Relaxed structures from a DFT study of these cases:
- Cu on Si's site in Ni2Si (Pnma)
- Cu on Ni's site in Ni2Si (Pnma)

They can include metastable forms and reference structures, such as a clean host or a free molecule. Learned potentials proposed many of the starting structures, and made any amorphous part.

A periodic cell (CuNi128Si63), relaxed in r2SCAN:
192
Lattice="0 0 -14.0234 -9.8574 -7.398 -7.0117 -9.8574 7.398 7.0117" pbc="T T T"
Ni -10.694 -6.474 -17.954
Ni -9.018 -4.62 -17.114
Si -11.29 -4.623 -16.732
Si -6.344 -4.618 -16.731
Ni -12.533 -2.774 -16.079
Ni -7.599 -2.774 -16.096
Ni -10.061 -6.45 -15.485
Ni -15.001 -2.774 -15.466
Ni -10.068 -2.774 -15.47
Ni -5.146 -2.774 -15.465
Si -8.815 -4.616 -14.833
Si -13.759 -0.926 -14.828
Si -8.815 -0.932 -14.833
Si -3.903 -0.922 -14.82
Ni -11.486 -4.62 -14.447
Ni -6.546 -4.626 -14.444
Ni -16.408 -0.925 -14.44
Ni -11.486 -0.929 -14.447
Ni -6.546 -0.923 -14.444
Ni -1.629 -0.92 -14.44
Ni -13.168 -2.774 -13.602
Ni -8.228 -2.774 -13.607
Si -10.898 -6.468 -13.228
Si -15.818 -2.774 -13.216
Si -10.893 -2.774 -13.223
Si -5.958 -2.774 -13.219
Ni -9.645 -4.622 -12.587
Ni -14.575 -0.924 -12.576
Ni -9.645 -0.926 -12.587
Ni -4.724 -0.918 -12.573
Ni -12.11 -4.619 -11.963
Ni -7.184 -4.626 -11.964
Ni -17.04 -0.925 -11.96
Ni -12.11 -0.929 -11.963
Ni -7.184 -0.923 -11.964
Ni -2.261 -0.921 -11.963
Si -13.359 -2.774 -11.319
Si -8.424 -2.774 -11.322
Si -18.279 0.928 -11.319
Si -13.351 0.921 -11.314
Si -8.421 0.936 -11.324
Si -3.505 0.924 -11.322
Ni -10.699 -6.461 -10.932
Ni -15.629 -2.774 -10.931
Ni -10.694 -2.774 -10.939
Ni -5.776 -2.774 -10.938
Ni -15.623 0.926 -10.936
Ni -10.699 0.912 -10.932
Ni -5.777 0.931 -10.937
Ni -9.011 -4.628 -10.103
Ni -13.953 -0.928 -10.095
Ni -9.011 -0.921 -10.103
Ni -4.095 -0.921 -10.094
Ni -13.928 2.779 -10.094
Ni -9.04 2.776 -10.078
Ni -4.082 2.774 -10.1
Si -11.284 -4.619 -9.713
Si -6.365 -4.627 -9.716
Si -16.226 -0.924 -9.71
Si -11.284 -0.929 -9.713
Si -6.365 -0.921 -9.716
Si -1.429 -0.927 -9.729
Si -11.314 2.763 -9.714
Si -6.354 2.782 -9.711
Ni -12.536 -2.774 -9.074
Ni -7.606 -2.774 -9.075
Ni -17.457 0.937 -9.076
Ni -12.536 0.914 -9.067
Ni -7.605 0.931 -9.073
Ni -2.678 0.932 -9.082
Ni -7.611 4.624 -9.096
Ni -12.543 4.624 -9.03
Ni -10.067 -6.47 -8.451
Ni -10.066 -2.774 -8.457
Ni -5.139 -2.774 -8.47
Ni -15.002 0.914 -8.451
Ni -10.067 0.921 -8.451
Ni -5.14 0.92 -8.458
Ni -15.01 -2.774 -8.44
Ni -10.069 4.624 -8.439
Si -8.817 -4.622 -7.817
Si -13.751 -0.929 -7.814
Si -8.817 -0.927 -7.817
Si -3.889 -0.931 -7.806
Si -13.761 2.771 -7.808
Si -8.823 2.775 -7.806
Si -3.901 2.775 -7.816
Si -8.823 6.472 -7.806
Ni -1.632 -0.876 -7.473
Ni -11.479 -4.622 -7.433
Ni -6.545 -4.622 -7.43
Ni -16.454 -0.925 -7.432
Ni -11.479 -0.927 -7.433
Ni -6.545 -0.927 -7.43
Ni -11.487 2.769 -7.428
Ni -6.55 2.775 -7.429
Ni -13.161 -2.774 -6.59
Ni -8.213 -2.774 -6.593
Ni -18.079 0.939 -6.605
Ni -13.167 0.92 -6.591
Ni -8.23 0.923 -6.59
Ni -3.312 0.931 -6.594
Ni -13.179 4.624 -6.579
Ni -8.229 4.624 -6.586
Si -10.891 -6.472 -6.21
Si -15.843 -2.774 -6.207
Si -10.889 -2.774 -6.212
Si -5.927 -2.774 -6.214
Si -15.822 0.915 -6.208
Si -10.891 0.924 -6.21
Si -5.959 0.924 -6.209
Si -10.9 4.624 -6.218
Ni -9.641 -4.62 -5.573
Ni -14.58 -0.93 -5.571
Ni -9.641 -0.929 -5.573
Ni -4.711 -0.915 -5.555
Ni -14.582 2.767 -5.561
Ni -9.647 2.774 -5.566
Ni -4.718 2.774 -5.564
Ni -9.647 6.473 -5.566
Ni -12.11 -4.631 -4.957
Ni -12.11 -0.918 -4.957
Ni -2.247 -0.884 -4.97
Ni -12.119 2.771 -4.951
Ni -7.174 -4.616 -4.945
Ni -17.034 -0.961 -4.927
Ni -7.174 -0.933 -4.945
Ni -7.182 2.775 -4.949
Si -13.333 -2.774 -4.307
Si -8.432 -2.774 -4.316
Si -18.278 0.914 -4.312
Si -13.362 0.925 -4.31
Si -8.422 0.922 -4.308
Si -3.494 0.928 -4.303
Si -13.358 4.624 -4.299
Si -8.426 4.624 -4.295
Ni -15.589 -2.774 -3.926
Ni -10.706 -2.774 -3.929
Ni -5.72 -2.774 -3.934
Ni -15.634 0.918 -3.925
Ni -10.694 0.925 -3.931
Ni -5.766 0.924 -3.925
Ni -10.702 4.624 -3.95
Ni -13.94 -0.925 -3.088
Ni -9.018 -0.929 -3.09
Ni -4.071 -0.93 -3.083
Ni -13.952 2.771 -3.083
Ni -9.003 2.767 -3.077
Ni -4.095 2.778 -3.084
Ni -9.003 6.481 -3.077
Si -16.211 -0.933 -2.699
Si -11.29 -0.926 -2.709
Si -6.344 -0.931 -2.707
Si -1.457 -0.914 -2.702
Si -11.286 2.776 -2.717
Si -6.368 2.774 -2.698
Ni -17.462 0.918 -2.061
Ni -12.535 0.917 -2.07
Ni -7.6 0.913 -2.064
Ni -2.679 0.935 -2.055
Ni -12.538 4.624 -2.055
Ni -7.61 4.624 -2.047
Ni -10.061 0.901 -1.462
Ni -10.074 4.624 -1.54
Ni -14.997 0.929 -1.446
Ni -5.144 0.936 -1.44
Si -13.746 2.781 -0.794
Si -8.903 2.789 -0.762
Si -3.894 2.779 -0.802
Si -8.903 6.458 -0.762
Ni -11.49 2.725 -0.461
Ni -6.596 2.774 -0.42
Ni -18.087 0.927 0.422
Ni -13.17 0.919 0.418
Ni -8.222 0.911 0.407
Ni -3.31 0.929 0.421
Ni -13.186 4.624 0.423
Ni -8.245 4.624 0.432
Si -15.817 0.926 0.803
Si -10.898 0.92 0.795
Si -5.965 0.935 0.803
Cu -10.785 4.624 0.771
Ni -4.722 2.78 1.441
Ni -9.612 2.681 1.497
Ni -14.568 2.764 1.456
Ni -9.612 6.566 1.497
Ni -12.104 2.733 2.042
Ni -7.177 2.81 2.085
Si -13.271 4.624 2.697
Si -8.55 4.624 2.675
Ni -10.78 4.624 3.142
Ni -9.04 6.471 3.945

A periodic cell (CuNi127Si64), relaxed in r2SCAN:
192
Lattice="0 0 -14.0234 -9.8574 -7.398 -7.0117 -9.8574 7.398 7.0117" pbc="T T T"
Ni -10.698 -6.471 -17.953
Ni -9.015 -4.622 -17.109
Si -11.288 -4.623 -16.73
Si -6.351 -4.623 -16.724
Ni -12.529 -2.774 -16.085
Ni -7.6 -2.774 -16.086
Ni -10.066 -6.472 -15.473
Ni -14.991 -2.774 -15.47
Ni -10.065 -2.774 -15.471
Ni -5.133 -2.774 -15.465
Si -8.823 -4.623 -14.826
Si -13.754 -0.925 -14.826
Si -8.823 -0.925 -14.826
Si -3.879 -0.923 -14.827
Ni -1.595 -0.943 -14.451
Ni -11.479 -4.623 -14.446
Ni -6.552 -4.623 -14.443
Ni -16.389 -0.922 -14.44
Ni -11.479 -0.926 -14.446
Ni -6.552 -0.925 -14.443
Ni -13.162 -2.774 -13.605
Ni -8.232 -2.774 -13.605
Si -10.888 -6.47 -13.227
Si -15.825 -2.774 -13.221
Si -10.89 -2.774 -13.224
Si -5.958 -2.774 -13.222
Ni -9.647 -4.621 -12.58
Ni -14.576 -0.928 -12.576
Ni -9.647 -0.927 -12.58
Ni -4.717 -0.924 -12.581
Ni -12.113 -4.618 -11.964
Ni -7.181 -4.622 -11.964
Ni -17.042 -0.924 -11.968
Ni -12.113 -0.931 -11.964
Ni -7.181 -0.926 -11.964
Ni -2.252 -0.92 -11.966
Si -13.363 -2.774 -11.32
Si -8.424 -2.774 -11.322
Si -18.282 0.926 -11.315
Si -13.354 0.919 -11.32
Si -8.425 0.922 -11.319
Si -3.5 0.926 -11.319
Ni -10.7 -6.46 -10.943
Ni -15.639 -2.774 -10.938
Ni -10.697 -2.774 -10.939
Ni -5.765 -2.774 -10.939
Ni -15.627 0.925 -10.935
Ni -10.7 0.911 -10.943
Ni -5.774 0.925 -10.937
Ni -9.013 -4.621 -10.1
Ni -13.95 -0.928 -10.097
Ni -9.013 -0.928 -10.1
Ni -4.081 -0.926 -10.1
Ni -13.93 2.772 -10.1
Ni -9.032 2.767 -10.089
Ni -4.089 2.775 -10.098
Si -11.285 -4.618 -9.714
Si -6.355 -4.621 -9.716
Si -16.223 -0.924 -9.716
Si -11.285 -0.931 -9.714
Si -6.355 -0.928 -9.716
Si -1.432 -0.919 -9.716
Si -11.33 2.747 -9.747
Si -6.363 2.774 -9.715
Ni -12.534 -2.774 -9.073
Ni -7.601 -2.774 -9.072
Ni -17.459 0.928 -9.07
Ni -12.534 0.909 -9.064
Ni -7.6 0.92 -9.074
Ni -2.673 0.928 -9.073
Ni -12.525 4.624 -9.075
Ni -7.606 4.624 -9.067
Ni -10.067 -6.469 -8.457
Ni -15 -2.774 -8.458
Ni -10.068 -2.774 -8.457
Ni -5.136 -2.774 -8.458
Ni -14.996 0.929 -8.454
Ni -10.067 0.92 -8.457
Ni -5.135 0.92 -8.462
Cu -10.067 4.624 -8.526
Si -8.822 -4.62 -7.816
Si -13.759 -0.927 -7.811
Si -8.822 -0.928 -7.816
Si -3.893 -0.925 -7.814
Si -8.789 2.733 -7.801
Si -13.737 2.773 -7.815
Si -3.897 2.775 -7.814
Si -8.789 6.514 -7.801
Ni -11.483 -4.622 -7.43
Ni -6.545 -4.62 -7.43
Ni -16.41 -0.924 -7.43
Ni -11.483 -0.926 -7.43
Ni -6.545 -0.929 -7.43
Ni -1.618 -0.922 -7.435
Ni -11.452 2.792 -7.439
Ni -6.532 2.771 -7.429
Ni -13.166 -2.774 -6.591
Ni -8.234 -2.774 -6.592
Ni -18.096 0.923 -6.591
Ni -13.168 0.921 -6.59
Ni -8.217 0.902 -6.582
Ni -3.308 0.927 -6.594
Ni -13.161 4.624 -6.597
Ni -8.251 4.624 -6.613
Si -10.895 -6.475 -6.214
Si -15.826 -2.774 -6.208
Si -10.893 -2.774 -6.21
Si -5.961 -2.774 -6.206
Si -15.82 0.925 -6.209
Si -10.895 0.926 -6.214
Si -5.948 0.92 -6.209
Si -10.908 4.624 -6.156
Ni -9.649 -4.622 -5.566
Ni -14.583 -0.929 -5.562
Ni -9.649 -0.926 -5.566
Ni -4.717 -0.928 -5.565
Ni -14.574 2.774 -5.57
Ni -9.644 2.772 -5.578
Ni -4.718 2.778 -5.564
Ni -9.644 6.476 -5.578
Ni -12.115 -4.622 -4.951
Ni -12.115 -0.926 -4.951
Ni -2.258 -0.917 -4.97
Ni -12.109 2.77 -4.955
Ni -7.185 2.773 -4.956
Ni -7.18 -4.619 -4.946
Ni -17.047 -0.925 -4.948
Ni -7.18 -0.929 -4.946
Si -13.361 -2.774 -4.307
Si -8.428 -2.774 -4.308
Si -18.282 0.928 -4.307
Si -13.358 0.923 -4.308
Si -8.424 0.923 -4.304
Si -3.496 0.931 -4.308
Si -13.348 4.624 -4.31
Si -8.427 4.624 -4.318
Ni -15.638 -2.774 -3.922
Ni -10.7 -2.774 -3.927
Ni -5.761 -2.774 -3.922
Ni -15.632 0.924 -3.926
Ni -10.698 0.922 -3.93
Ni -5.769 0.924 -3.923
Ni -10.7 4.624 -3.901
Ni -13.946 -0.925 -3.086
Ni -9.015 -0.926 -3.086
Ni -4.073 -0.923 -3.088
Ni -13.939 2.775 -3.089
Ni -9.013 2.775 -3.09
Ni -4.093 2.777 -3.085
Ni -9.013 6.473 -3.09
Si -16.22 -0.924 -2.703
Si -11.288 -0.926 -2.706
Si -6.351 -0.926 -2.7
Si -1.472 -0.897 -2.736
Si -11.29 2.768 -2.704
Si -6.366 2.773 -2.704
Ni -17.458 0.93 -2.063
Ni -12.53 0.922 -2.061
Ni -7.602 0.922 -2.059
Ni -2.676 0.94 -2.052
Ni -12.53 4.624 -2.056
Ni -7.605 4.624 -2.058
Ni -14.992 0.929 -1.45
Ni -10.066 0.923 -1.45
Ni -5.139 0.921 -1.442
Ni -10.064 4.624 -1.444
Si -13.751 2.774 -0.803
Si -8.826 2.774 -0.803
Si -3.902 2.776 -0.799
Si -8.826 6.474 -0.803
Ni -11.475 2.771 -0.424
Ni -6.552 2.774 -0.418
Ni -18.075 0.947 0.43
Ni -13.165 0.923 0.418
Ni -8.239 0.926 0.42
Ni -3.311 0.928 0.422
Ni -13.16 4.624 0.418
Ni -8.241 4.624 0.422
Si -15.805 0.929 0.803
Si -10.888 0.921 0.796
Si -5.963 0.924 0.802
Si -10.885 4.624 0.789
Ni -14.574 2.777 1.447
Ni -4.725 2.779 1.449
Ni -9.651 2.774 1.453
Ni -9.651 6.474 1.453
Ni -12.115 2.767 2.042
Ni -7.19 2.775 2.064
Si -13.347 4.624 2.7
Si -8.435 4.624 2.709
Ni -10.718 4.624 3.076
Ni -9.032 6.481 3.935

A periodic cell (CuNi127Si64), relaxed in r2SCAN:
192
Lattice="0 0 -14.0234 -9.8574 -7.398 -7.0117 -9.8574 7.398 7.0117" pbc="T T T"
Ni -10.7 -6.472 -17.947
Ni -9.013 -4.624 -17.109
Si -11.287 -4.622 -16.725
Si -6.365 -4.629 -16.726
Ni -12.532 -2.774 -16.087
Ni -7.605 -2.774 -16.078
Ni -10.065 -6.47 -15.468
Ni -14.996 -2.774 -15.468
Ni -10.068 -2.774 -15.467
Ni -5.133 -2.774 -15.475
Si -8.823 -4.622 -14.825
Si -13.752 -0.927 -14.827
Si -8.823 -0.926 -14.825
Si -3.893 -0.925 -14.828
Ni -11.478 -4.625 -14.441
Ni -6.549 -4.621 -14.443
Ni -16.413 -0.924 -14.444
Ni -11.478 -0.924 -14.441
Ni -6.549 -0.928 -14.443
Ni -1.62 -0.925 -14.43
Ni -13.162 -2.774 -13.605
Ni -8.236 -2.774 -13.601
Si -10.89 -6.476 -13.216
Si -15.826 -2.774 -13.224
Si -10.89 -2.774 -13.221
Si -5.961 -2.774 -13.223
Ni -9.648 -4.625 -12.576
Ni -14.578 -0.928 -12.581
Ni -9.648 -0.924 -12.576
Ni -4.716 -0.929 -12.579
Ni -12.114 -4.623 -11.964
Ni -7.182 -4.624 -11.962
Ni -17.041 -0.925 -11.964
Ni -12.114 -0.925 -11.964
Ni -7.182 -0.925 -11.962
Ni -2.255 -0.924 -11.962
Si -13.357 -2.774 -11.322
Si -8.425 -2.774 -11.318
Si -18.285 0.924 -11.32
Si -13.348 0.928 -11.32
Si -8.436 0.92 -11.32
Si -3.495 0.926 -11.318
Ni -10.707 -6.472 -10.935
Ni -15.63 -2.774 -10.939
Ni -10.699 -2.774 -10.938
Ni -5.768 -2.774 -10.938
Ni -15.625 0.923 -10.939
Ni -10.707 0.923 -10.935
Ni -5.766 0.919 -10.936
Ni -9.015 -4.622 -10.096
Ni -13.947 -0.926 -10.101
Ni -9.015 -0.927 -10.096
Ni -4.082 -0.926 -10.098
Ni -13.946 2.77 -10.098
Ni -9.011 2.78 -10.106
Ni -4.089 2.774 -10.098
Si -11.287 -4.619 -9.714
Si -6.356 -4.622 -9.714
Si -16.218 -0.925 -9.717
Si -11.287 -0.929 -9.714
Si -6.356 -0.927 -9.714
Si -1.432 -0.923 -9.718
Si -11.297 2.737 -9.685
Si -6.362 2.77 -9.716
Ni -12.534 -2.774 -9.073
Ni -7.6 -2.774 -9.071
Ni -17.461 0.923 -9.072
Ni -12.539 0.904 -9.063
Ni -7.602 0.92 -9.073
Ni -2.673 0.926 -9.069
Ni -12.523 4.624 -9.114
Ni -7.602 4.624 -9.053
Ni -10.068 -6.47 -8.454
Ni -14.997 -2.774 -8.459
Ni -10.067 -2.774 -8.456
Ni -5.135 -2.774 -8.457
Ni -14.998 0.927 -8.459
Ni -10.068 0.922 -8.454
Ni -5.138 0.927 -8.457
Ni -10.079 4.624 -8.472
Si -8.821 -4.622 -7.813
Si -13.758 -0.926 -7.813
Si -8.821 -0.926 -7.813
Si -3.897 -0.923 -7.813
Si -13.75 2.775 -7.817
Si -8.831 2.775 -7.817
Si -3.894 2.776 -7.815
Si -8.831 6.472 -7.817
Ni -11.483 -4.619 -7.429
Ni -6.547 -4.623 -7.431
Ni -16.407 -0.925 -7.434
Ni -11.483 -0.929 -7.429
Ni -6.547 -0.925 -7.431
Ni -1.624 -0.914 -7.434
Ni -11.477 2.775 -7.418
Ni -6.556 2.774 -7.433
Ni -13.166 -2.774 -6.592
Ni -8.233 -2.774 -6.591
Ni -18.092 0.928 -6.593
Ni -13.166 0.925 -6.59
Ni -8.239 0.926 -6.594
Ni -3.307 0.928 -6.592
Ni -13.156 4.624 -6.601
Ni -8.246 4.624 -6.59
Si -10.891 -6.469 -6.207
Si -15.822 -2.774 -6.211
Si -10.893 -2.774 -6.207
Si -5.959 -2.774 -6.21
Si -15.815 0.928 -6.212
Si -10.891 0.92 -6.207
Si -5.965 0.927 -6.21
Si -10.883 4.624 -6.207
Ni -9.648 -4.621 -5.566
Ni -14.576 -0.928 -5.566
Ni -9.648 -0.927 -5.566
Ni -4.719 -0.921 -5.567
Ni -14.573 2.779 -5.568
Ni -9.647 2.771 -5.562
Ni -4.721 2.777 -5.57
Ni -9.647 6.477 -5.562
Ni -7.186 -4.632 -4.956
Ni -17.035 -0.894 -4.961
Ni -7.186 -0.917 -4.956
Ni -12.112 2.773 -4.951
Ni -7.184 2.774 -4.952
Ni -12.112 -4.622 -4.948
Ni -2.251 -0.951 -4.932
Ni -12.112 -0.926 -4.948
Si -13.36 -2.774 -4.309
Si -8.421 -2.774 -4.307
Si -18.294 0.929 -4.308
Si -13.353 0.924 -4.306
Si -8.427 0.925 -4.309
Si -3.49 0.922 -4.308
Si -13.352 4.624 -4.311
Si -8.426 4.624 -4.305
Ni -15.643 -2.774 -3.923
Ni -10.696 -2.774 -3.924
Ni -5.81 -2.774 -3.921
Ni -15.623 0.93 -3.925
Ni -10.7 0.923 -3.924
Ni -5.768 0.927 -3.927
Ni -10.702 4.624 -3.928
Ni -13.946 -0.925 -3.086
Ni -9.013 -0.924 -3.086
Ni -4.089 -0.921 -3.086
Ni -13.94 2.775 -3.086
Ni -9.015 2.773 -3.087
Ni -4.089 2.776 -3.09
Ni -9.015 6.474 -3.087
Si -16.22 -0.92 -2.704
Si -11.287 -0.926 -2.702
Si -6.365 -0.919 -2.703
Si -1.44 -0.888 -2.673
Si -11.29 2.773 -2.706
Si -6.361 2.775 -2.706
Ni -17.459 0.93 -2.061
Ni -12.53 0.923 -2.058
Ni -7.603 0.927 -2.06
Ni -2.682 0.946 -2.052
Ni -12.528 4.624 -2.057
Ni -7.602 4.624 -2.06
Ni -10.063 4.624 -1.467
Ni -14.995 0.923 -1.445
Ni -10.065 0.921 -1.445
Ni -5.14 0.922 -1.447
Si -13.755 2.772 -0.801
Si -8.824 2.772 -0.803
Si -3.9 2.775 -0.802
Si -8.824 6.476 -0.803
Ni -11.481 2.763 -0.422
Ni -6.55 2.774 -0.422
Ni -18.096 0.924 0.417
Ni -13.165 0.922 0.42
Ni -8.235 0.922 0.419
Ni -3.309 0.924 0.422
Ni -13.158 4.624 0.42
Ni -8.243 4.624 0.417
Si -10.876 4.624 0.739
Si -15.822 0.922 0.801
Si -10.89 0.928 0.807
Si -5.957 0.922 0.8
Ni -14.576 2.771 1.445
Ni -9.651 2.786 1.445
Ni -4.719 2.778 1.446
Ni -9.651 6.461 1.445
Ni -7.177 2.743 2.051
Ni -12.108 2.801 2.08
Si -13.424 4.624 2.686
Si -8.306 4.624 2.713
Cu -10.65 4.624 3.083
Ni -9.011 6.467 3.917
